Relaxed surfaces of Se3In3Sb (Pm)

Miller indices refer to the conventional cell with roughly a = 7.0 Å, b = 4.1 Å, c = 15.6 Å, beta = 85.7°. A slab's termination, or an adsorbate's site, needn't be the most stable one. Unless it was free, the lattice is the bulk crystal's, which may come from another functional.

A (001) slab (6 In, 2 Sb and 6 Se atoms), relaxed in r2SCAN+rVV10 with the first 6 atoms held:
14
Lattice="4.0404 0 0 0 6.8909 0 0 0 27.1943" pbc="T T F"
In 2.02 0.867 11.217
In 0 4.288 11.231
Se 2.02 3.163 12.526
Se 0 6.614 12.486
Sb 0 4.663 15.801
Sb 2.02 6.668 15.874
Se 2.02 3.172 7.161
Se 0 6.609 7.17
In 2.02 0.863 8.435
In 0 4.299 8.444
In 0 4.036 18.54
In 2.02 0.338 18.653
Se 2.02 2.77 19.668
Se 0 6.221 20.032

A (001) slab (6 In, 2 Sb and 6 Se atoms), relaxed in r2SCAN+rVV10 with the first 6 atoms held:
14
Lattice="4.0404 0 0 0 6.8909 0 0 0 26.8763" pbc="T T F"
Se 2.02 0.81 11.061
Se 0 4.263 11.394
Se 2.02 3.165 14.353
Se 0 6.612 14.351
In 2.02 0.857 15.616
In 0 4.298 15.623
Sb 0 2.693 7.18
Sb 2.02 4.689 7.253
In 0 2.066 9.921
In 2.02 5.277 10.024
In 2.02 0.856 18.402
In 0 4.304 18.407
Se 2.02 3.165 19.678
Se 0 6.613 19.679
